Relaxed crystal structures

Al31TaO48 (R3), relaxed in r2SCAN:
{"group": "R3", "cell": {"a": 9.572, "c": 26.106}, "sites": [["Al", "3a", 0, 0, 0], ["Al", "3a", 0, 0, 0.1017], ["Al", "3a", 0, 0, 0.2477], ["Al", "3a", 0, 0, 0.4998], ["Al", "3a", 0, 0, 0.6015], ["Al", "3a", 0, 0, 0.7498], ["Al", "3a", 0, 0, 0.852], ["Al", "9b", 0.0003, 0.4988, 0.5001], ["Al", "9b", 0.0002, 0.5002, 0.2498], ["Al", "9b", 0.0024, 0.5011, 0.6014], ["Al", "9b", 0.0051, 0.5014, 0.7506], ["Al", "9b", 0.1665, 0.3337, 0.6853], ["Al", "9b", 0.1659, 0.8294, 0.4358], ["Al", "9b", 0.1657, 0.832, 0.1853], ["Al", "9b", 0.1688, 0.8294, 0.3332], ["Ta", "3a", 0, 0, 0.3546], ["O", "9b", 0, 0.3475, 0.0507], ["O", "9b", 0.0014, 0.3466, 0.55], ["O", "9b", 0.0024, 0.6553, 0.8023], ["O", "9b", 0.0038, 0.162, 0.298], ["O", "9b", 0.0138, 0.1801, 0.1342], ["O", "9b", 0.0142, 0.6805, 0.634], ["O", "9b", 0.0139, 0.8341, 0.8845], ["O", "9b", 0.0147, 0.18, 0.6337], ["O", "9b", 0.0146, 0.8125, 0.3866], ["O", "9b", 0.1528, 0.0004, 0.8012], ["O", "9b", 0.1525, 0.1506, 0.0512], ["O", "9b", 0.1529, 0.1528, 0.5507], ["O", "9b", 0.167, 0.4865, 0.6342], ["O", "9b", 0.1674, 0.4872, 0.1335], ["O", "9b", 0.1672, 0.6813, 0.8839], ["O", "9b", 0.1689, 0.6766, 0.3839]]}

AuAl31O48 (R3), relaxed in r2SCAN:
{"group": "R3", "cell": {"a": 9.574, "c": 26.112}, "sites": [["Au", "3a", 0, 0, 0], ["Al", "3a", 0, 0, 0.1056], ["Al", "3a", 0, 0, 0.2529], ["Al", "3a", 0, 0, 0.3546], ["Al", "3a", 0, 0, 0.5027], ["Al", "3a", 0, 0, 0.6049], ["Al", "3a", 0, 0, 0.7533], ["Al", "3a", 0, 0, 0.8554], ["Al", "9b", 0.0005, 0.4995, 0.0027], ["Al", "9b", 0.0001, 0.4988, 0.8546], ["Al", "9b", 0, 0.5013, 0.5025], ["Al", "9b", 0.0029, 0.5032, 0.2519], ["Al", "9b", 0.0061, 0.5042, 0.3548], ["Al", "9b", 0.1669, 0.833, 0.4382], ["Al", "9b", 0.1681, 0.3388, 0.9371], ["Al", "9b", 0.168, 0.8311, 0.0868], ["O", "9b", 0.0001, 0.1527, 0.5535], ["O", "9b", 0.0001, 0.8472, 0.804], ["O", "9b", 0.0006, 0.6526, 0.0541], ["O", "9b", 0.0021, 0.8495, 0.3034], ["O", "9b", 0.0097, 0.8354, 0.6374], ["O", "9b", 0.0134, 0.3352, 0.1381], ["O", "9b", 0.0139, 0.1799, 0.3871], ["O", "9b", 0.0139, 0.1799, 0.8879], ["O", "9b", 0.0136, 0.678, 0.8856], ["O", "9b", 0.0149, 0.3343, 0.6374], ["O", "9b", 0.0151, 0.834, 0.1375], ["O", "9b", 0.1429, 0.6815, 0.635], ["O", "9b", 0.1673, 0.0068, 0.0582], ["O", "9b", 0.1671, 0.4866, 0.8871], ["O", "9b", 0.1675, 0.6803, 0.1369], ["O", "9b", 0.1684, 0.4869, 0.3876]]}

AuAl31O48 (R3), relaxed in PBE0:
{"group": "R3", "cell": {"a": 9.56, "c": 26.076}, "sites": [["Au", "3a", 0, 0, 0], ["Al", "3a", 0, 0, 0.1052], ["Al", "3a", 0, 0, 0.2523], ["Al", "3a", 0, 0, 0.354], ["Al", "3a", 0, 0, 0.5021], ["Al", "3a", 0, 0, 0.6043], ["Al", "3a", 0, 0, 0.7527], ["Al", "3a", 0, 0, 0.8547], ["Al", "9b", 0, 0.4988, 0.854], ["Al", "9b", 0.0001, 0.5012, 0.5019], ["Al", "9b", 0.0005, 0.4995, 0.0021], ["Al", "9b", 0.0028, 0.5031, 0.2513], ["Al", "9b", 0.0063, 0.5043, 0.3541], ["Al", "9b", 0.1668, 0.833, 0.4375], ["Al", "9b", 0.1681, 0.3385, 0.9365], ["Al", "9b", 0.1681, 0.8312, 0.0862], ["O", "9b", 0.0001, 0.1527, 0.553], ["O", "9b", 0.0001, 0.8473, 0.8034], ["O", "9b", 0.0006, 0.6527, 0.0534], ["O", "9b", 0.002, 0.8495, 0.3028], ["O", "9b", 0.0099, 0.8353, 0.6368], ["O", "9b", 0.014, 0.18, 0.3865], ["O", "9b", 0.0139, 0.18, 0.8872], ["O", "9b", 0.0135, 0.3352, 0.1375], ["O", "9b", 0.0137, 0.6782, 0.8851], ["O", "9b", 0.0149, 0.3342, 0.6368], ["O", "9b", 0.0151, 0.834, 0.1369], ["O", "9b", 0.1442, 0.6815, 0.6343], ["O", "9b", 0.1667, 0.0067, 0.0574], ["O", "9b", 0.1671, 0.4865, 0.8865], ["O", "9b", 0.1674, 0.6803, 0.1363], ["O", "9b", 0.1685, 0.4868, 0.3869]]}

Al31NbO48 (R3), relaxed in r2SCAN:
{"group": "R3", "cell": {"a": 9.572, "c": 26.1}, "sites": [["Al", "3a", 0, 0, 0], ["Al", "3a", 0, 0, 0.1018], ["Al", "3a", 0, 0, 0.2482], ["Al", "3a", 0, 0, 0.4998], ["Al", "3a", 0, 0, 0.6015], ["Al", "3a", 0, 0, 0.7497], ["Al", "3a", 0, 0, 0.852], ["Al", "9b", 0.0003, 0.4988, 0.5001], ["Al", "9b", 0.0001, 0.5002, 0.2498], ["Al", "9b", 0.0021, 0.5009, 0.6014], ["Al", "9b", 0.0055, 0.5018, 0.7507], ["Al", "9b", 0.1663, 0.3337, 0.6853], ["Al", "9b", 0.1659, 0.8293, 0.4358], ["Al", "9b", 0.1655, 0.8321, 0.1854], ["Al", "9b", 0.1687, 0.8292, 0.333], ["Nb", "3a", 0, 0, 0.3553], ["O", "9b", 0.0004, 0.3479, 0.0507], ["O", "9b", 0.0015, 0.3465, 0.55], ["O", "9b", 0.0024, 0.6553, 0.8024], ["O", "9b", 0.0041, 0.1624, 0.2981], ["O", "9b", 0.0139, 0.1801, 0.1343], ["O", "9b", 0.0145, 0.6807, 0.634], ["O", "9b", 0.0143, 0.8116, 0.3865], ["O", "9b", 0.014, 0.8342, 0.8845], ["O", "9b", 0.0147, 0.1799, 0.6337], ["O", "9b", 0.1528, 0.0004, 0.8011], ["O", "9b", 0.1526, 0.1504, 0.0512], ["O", "9b", 0.1529, 0.1528, 0.5507], ["O", "9b", 0.167, 0.4865, 0.6342], ["O", "9b", 0.1673, 0.6814, 0.884], ["O", "9b", 0.1675, 0.4874, 0.1334], ["O", "9b", 0.1689, 0.6764, 0.3839]]}

Al31WO48 (R3), relaxed in r2SCAN:
{"group": "R3", "cell": {"a": 9.568, "c": 26.091}, "sites": [["Al", "3a", 0, 0, 0], ["Al", "3a", 0, 0, 0.1017], ["Al", "3a", 0, 0, 0.2479], ["Al", "3a", 0, 0, 0.4991], ["Al", "3a", 0, 0, 0.6012], ["Al", "3a", 0, 0, 0.7498], ["Al", "3a", 0, 0, 0.8519], ["Al", "9b", 0.0002, 0.4989, 0.4999], ["Al", "9b", 0.0005, 0.5005, 0.2498], ["Al", "9b", 0.0033, 0.5015, 0.6012], ["Al", "9b", 0.0041, 0.5011, 0.7506], ["Al", "9b", 0.1659, 0.8303, 0.4358], ["Al", "9b", 0.166, 0.8324, 0.1853], ["Al", "9b", 0.1667, 0.334, 0.6853], ["Al", "9b", 0.1692, 0.8292, 0.3333], ["W", "3a", 0, 0, 0.3518], ["O", "9b", 0, 0.3474, 0.0507], ["O", "9b", 0.0016, 0.3469, 0.55], ["O", "9b", 0.0021, 0.6551, 0.8021], ["O", "9b", 0.0041, 0.1644, 0.298], ["O", "9b", 0.0138, 0.18, 0.1342], ["O", "9b", 0.014, 0.6803, 0.634], ["O", "9b", 0.0137, 0.834, 0.8844], ["O", "9b", 0.015, 0.1798, 0.6338], ["O", "9b", 0.0147, 0.8156, 0.3862], ["O", "9b", 0.1529, 0.0004, 0.801], ["O", "9b", 0.1526, 0.1511, 0.0511], ["O", "9b", 0.153, 0.1529, 0.5506], ["O", "9b", 0.1668, 0.4863, 0.1337], ["O", "9b", 0.1671, 0.6812, 0.8839], ["O", "9b", 0.1675, 0.4866, 0.6342], ["O", "9b", 0.1684, 0.677, 0.3839]]}

Al31RuO48 (R3), relaxed in r2SCAN:
{"group": "R3", "cell": {"a": 9.549, "c": 26.069}, "sites": [["Al", "3a", 0, 0, 0], ["Al", "3a", 0, 0, 0.1016], ["Al", "3a", 0, 0, 0.2477], ["Al", "3a", 0, 0, 0.4995], ["Al", "3a", 0, 0, 0.6016], ["Al", "3a", 0, 0, 0.7498], ["Al", "3a", 0, 0, 0.8518], ["Al", "9b", 0.0001, 0.4994, 0.4998], ["Al", "9b", 0.0006, 0.5, 0.2499], ["Al", "9b", 0.0029, 0.5005, 0.7503], ["Al", "9b", 0.0032, 0.5024, 0.6013], ["Al", "9b", 0.1664, 0.3335, 0.6852], ["Al", "9b", 0.1665, 0.8325, 0.1851], ["Al", "9b", 0.1662, 0.8316, 0.4356], ["Al", "9b", 0.1674, 0.8311, 0.3336], ["Ru", "3a", 0, 0, 0.3504], ["O", "9b", 0.0002, 0.3474, 0.0507], ["O", "9b", 0, 0.8471, 0.5508], ["O", "9b", 0.0008, 0.347, 0.5503], ["O", "9b", 0.0014, 0.6544, 0.8016], ["O", "9b", 0.0026, 0.1612, 0.2983], ["O", "9b", 0.0133, 0.8335, 0.8843], ["O", "9b", 0.0136, 0.1801, 0.1341], ["O", "9b", 0.014, 0.18, 0.634], ["O", "9b", 0.0138, 0.6803, 0.6341], ["O", "9b", 0.0139, 0.8202, 0.3859], ["O", "9b", 0.153, 0.0003, 0.801], ["O", "9b", 0.1528, 0.1516, 0.051], ["O", "9b", 0.1668, 0.4865, 0.1339], ["O", "9b", 0.1673, 0.4867, 0.6341], ["O", "9b", 0.1666, 0.6807, 0.8838], ["O", "9b", 0.1677, 0.678, 0.3841]]}

PdAl31O48 (R3), relaxed in r2SCAN:
{"group": "R3", "cell": {"a": 9.555, "c": 26.082}, "sites": [["Pd", "3a", 0, 0, 0], ["Al", "3a", 0, 0, 0.1024], ["Al", "3a", 0, 0, 0.2492], ["Al", "3a", 0, 0, 0.3509], ["Al", "3a", 0, 0, 0.4991], ["Al", "3a", 0, 0, 0.601], ["Al", "3a", 0, 0, 0.7494], ["Al", "3a", 0, 0, 0.8515], ["Al", "9b", 0.0001, 0.4992, 0.851], ["Al", "9b", 0.0004, 0.4996, 0.999], ["Al", "9b", 0.0003, 0.5009, 0.499], ["Al", "9b", 0.0014, 0.5018, 0.2484], ["Al", "9b", 0.004, 0.503, 0.3507], ["Al", "9b", 0.1668, 0.334, 0.4344], ["Al", "9b", 0.1673, 0.3365, 0.9338], ["Al", "9b", 0.1675, 0.8308, 0.0831], ["O", "9b", 0.0002, 0.153, 0.5499], ["O", "9b", 0.0003, 0.6528, 0.0502], ["O", "9b", 0, 0.8471, 0.8002], ["O", "9b", 0.0013, 0.8485, 0.2999], ["O", "9b", 0.0109, 0.8346, 0.6335], ["O", "9b", 0.0138, 0.1799, 0.3834], ["O", "9b", 0.0139, 0.1802, 0.8837], ["O", "9b", 0.0135, 0.3345, 0.134], ["O", "9b", 0.0143, 0.3339, 0.6336], ["O", "9b", 0.0135, 0.6787, 0.8824], ["O", "9b", 0.0145, 0.8336, 0.1338], ["O", "9b", 0.151, 0.6814, 0.6317], ["O", "9b", 0.1638, 0.0049, 0.0534], ["O", "9b", 0.167, 0.4865, 0.8834], ["O", "9b", 0.167, 0.68, 0.1332], ["O", "9b", 0.1677, 0.4868, 0.3836]]}

Al31HfO48 (R3), relaxed in r2SCAN:
{"group": "R3", "cell": {"a": 9.589, "c": 26.027}, "sites": [["Al", "3a", 0, 0, 0], ["Al", "3a", 0, 0, 0.1022], ["Al", "3a", 0, 0, 0.2503], ["Al", "3a", 0, 0, 0.3524], ["Al", "3a", 0, 0, 0.5014], ["Al", "3a", 0, 0, 0.7472], ["Al", "3a", 0, 0, 0.8503], ["Al", "9b", 0.0002, 0.499, 0.7506], ["Al", "9b", 0.0001, 0.5008, 0.4997], ["Al", "9b", 0.0006, 0.5011, 0.1029], ["Al", "9b", 0.0019, 0.4999, 0.852], ["Al", "9b", 0.007, 0.5029, 0.0015], ["Al", "9b", 0.1662, 0.3342, 0.9355], ["Al", "9b", 0.1665, 0.8291, 0.6859], ["Al", "9b", 0.1701, 0.8268, 0.5825], ["Hf", "3a", 0, 0, 0.609], ["O", "9b", 0, 0.1525, 0.0513], ["O", "9b", 0.0001, 0.8472, 0.8004], ["O", "9b", 0.001, 0.3486, 0.3011], ["O", "9b", 0.0018, 0.3472, 0.8005], ["O", "9b", 0.0024, 0.6549, 0.0524], ["O", "9b", 0.0049, 0.165, 0.5496], ["O", "9b", 0.0134, 0.1792, 0.3849], ["O", "9b", 0.0136, 0.8083, 0.635], ["O", "9b", 0.0142, 0.8344, 0.1346], ["O", "9b", 0.0156, 0.1795, 0.8836], ["O", "9b", 0.0156, 0.6817, 0.8839], ["O", "9b", 0.1525, 0.1501, 0.3016], ["O", "9b", 0.164, 0.4839, 0.3839], ["O", "9b", 0.1673, 0.4867, 0.8847], ["O", "9b", 0.1677, 0.6814, 0.1351], ["O", "9b", 0.1692, 0.6762, 0.634]]}

Al31RhO48 (R3), relaxed in r2SCAN:
{"group": "R3", "cell": {"a": 9.546, "c": 26.059}, "sites": [["Al", "3a", 0, 0, 0], ["Al", "3a", 0, 0, 0.1016], ["Al", "3a", 0, 0, 0.2481], ["Al", "3a", 0, 0, 0.4994], ["Al", "3a", 0, 0, 0.6016], ["Al", "3a", 0, 0, 0.7499], ["Al", "3a", 0, 0, 0.8518], ["Al", "9b", 0, 0.4994, 0.4997], ["Al", "9b", 0.0007, 0.5, 0.2499], ["Al", "9b", 0.0021, 0.5003, 0.7502], ["Al", "9b", 0.0034, 0.5027, 0.6012], ["Al", "9b", 0.1664, 0.3336, 0.6852], ["Al", "9b", 0.1662, 0.8322, 0.4356], ["Al", "9b", 0.1664, 0.8326, 0.1851], ["Al", "9b", 0.1672, 0.8309, 0.3337], ["Rh", "3a", 0, 0, 0.3489], ["O", "9b", 0.0003, 0.3473, 0.0507], ["O", "9b", 0.0001, 0.8471, 0.5507], ["O", "9b", 0.0006, 0.347, 0.5504], ["O", "9b", 0.0011, 0.6543, 0.8015], ["O", "9b", 0.0033, 0.1618, 0.2983], ["O", "9b", 0.0132, 0.8335, 0.8843], ["O", "9b", 0.0137, 0.1801, 0.1341], ["O", "9b", 0.014, 0.1799, 0.6341], ["O", "9b", 0.0139, 0.6804, 0.634], ["O", "9b", 0.0143, 0.8218, 0.3855], ["O", "9b", 0.1531, 0.0003, 0.801], ["O", "9b", 0.1529, 0.1519, 0.0509], ["O", "9b", 0.1668, 0.4863, 0.134], ["O", "9b", 0.1673, 0.4868, 0.6341], ["O", "9b", 0.1675, 0.6782, 0.3842], ["O", "9b", 0.1667, 0.6808, 0.8838]]}
